Relaxed structures: Im-3m W(100) on P4/mmm TiAlN2(001) [rock salt (100)]

4 cells of W(100) on 5 of TiAlN2(001), with [010] along [120]; the film is strained by +3.5% and +3.5% in the plane and −2.4% along its normal. The learned potential PET-MAD placed the film on the substrate, for up to three pairs of terminations. DFT then relaxed up to 6 Å on each side of the interface, with the rest of the substrate held and the rest of the film rigid, and the same atoms of each slab alone.

The strained slab of Im-3m W(100) alone (W32), relaxed in r2SCAN+rVV10:
32
Lattice="2.9234 5.8468 0 -5.8468 2.9234 0 0 0 24" pbc="T T F"
W -0.727 0.731 6.825
W -3.651 2.193 6.825
W 0.734 3.655 6.825
W -2.189 5.116 6.825
W -1.459 2.924 8.12
W -4.383 4.386 8.12
W 0.002 5.847 8.12
W -2.921 7.309 8.12
W -0.728 0.731 9.723
W -3.652 2.193 9.723
W 0.733 3.655 9.723
W -2.19 5.116 9.723
W -1.46 2.924 11.222
W -4.383 4.385 11.222
W 0.002 5.847 11.222
W -2.922 7.309 11.222
W -0.729 0.731 12.787
W -3.653 2.193 12.787
W 0.733 3.654 12.787
W -2.191 5.116 12.787
W -1.459 2.925 14.282
W -4.383 4.387 14.282
W 0.002 5.849 14.282
W -2.921 7.31 14.282
W -0.726 0.734 15.916
W -3.65 2.195 15.916
W 0.735 3.657 15.916
W -2.188 5.119 15.916
W -1.453 2.926 17.218
W -4.376 4.388 17.218
W 0.009 5.849 17.218
W -2.914 7.311 17.218

The interface (Al15N30Ti15W32), relaxed in r2SCAN+rVV10:
92
Lattice="2.9234 5.8468 0 -5.8468 2.9234 0 0 0 38.4" pbc="T T F"
N -2.929 2.923 7.614
N -0.005 2.923 7.614
N -2.929 5.846 7.614
N -0.005 5.846 7.614
N 2.918 5.846 7.614
Ti -1.467 1.46 7.664
Ti -4.39 4.384 7.664
Ti -1.467 4.384 7.664
Ti 1.457 4.384 7.664
Ti -1.467 7.307 7.664
Al 0 0 9.671
N -1.463 1.462 9.671
Al -2.923 2.924 9.671
Al 0 2.923 9.671
N -4.386 4.385 9.671
N -1.463 4.385 9.671
N 1.461 4.385 9.671
Al -2.923 5.847 9.671
Al 0 5.847 9.671
N -1.463 7.309 9.671
N 0 0 11.751
Ti -1.462 1.462 11.751
N -2.923 2.923 11.751
N 0 2.923 11.751
Ti -4.385 4.385 11.751
Ti -1.462 4.385 11.751
Ti 1.462 4.385 11.751
N -2.923 5.847 11.751
N 0 5.847 11.751
Ti -1.462 7.308 11.751
N -1.461 1.462 13.813
N -4.393 4.386 13.848
N -1.462 4.377 13.848
N 1.463 4.393 13.848
Al -2.923 5.847 13.842
N -1.453 7.307 13.848
Al -5.831 2.92 13.876
Al -2.938 2.926 13.876
Al 0.003 2.939 13.876
Al -0.003 5.831 13.876
N -2.923 5.846 15.83
Ti -1.461 1.461 15.919
N -5.822 2.934 15.916
N -2.946 2.912 15.916
N -0.011 2.947 15.916
N 0.012 5.823 15.916
Ti 1.508 4.34 16.027
Ti -4.34 4.431 16.027
Ti -1.507 4.429 16.027
Ti -1.506 7.262 16.027
N -1.461 1.461 17.824
Al 0.016 0.131 18.015
Al -2.937 2.792 18.015
Al -0.13 2.938 18.015
Al 0.132 5.832 18.015
N -1.547 4.318 18.07
N -4.45 4.471 18.07
N 1.548 4.451 18.07
N -1.395 7.222 18.07
Al -2.922 5.846 18.554
W 0.807 1.892 20.223
W -1.892 3.729 20.224
W 1.894 5.04 20.223
W -0.806 6.877 20.223
W -2.922 5.846 21.611
W -1.461 1.461 21.694
W -4.384 2.923 21.786
W 0.001 4.385 21.786
W 0.739 2.18 23.305
W -2.18 3.661 23.305
W 2.182 5.108 23.305
W -0.737 6.588 23.305
W -1.46 1.461 24.81
W -4.384 2.923 24.833
W 0.001 4.384 24.833
W -2.922 5.846 24.8
W 0.732 2.192 26.385
W -2.191 3.654 26.385
W 2.194 5.115 26.385
W -0.73 6.577 26.385
W -1.46 1.463 27.88
W -4.383 2.925 27.88
W 0.002 4.386 27.88
W -2.922 5.848 27.88
W 0.735 2.195 29.514
W -2.189 3.656 29.514
W 2.196 5.118 29.514
W -0.727 6.58 29.514
W -1.453 1.463 30.816
W -4.376 2.925 30.816
W 0.009 4.387 30.816
W -2.915 5.848 30.816
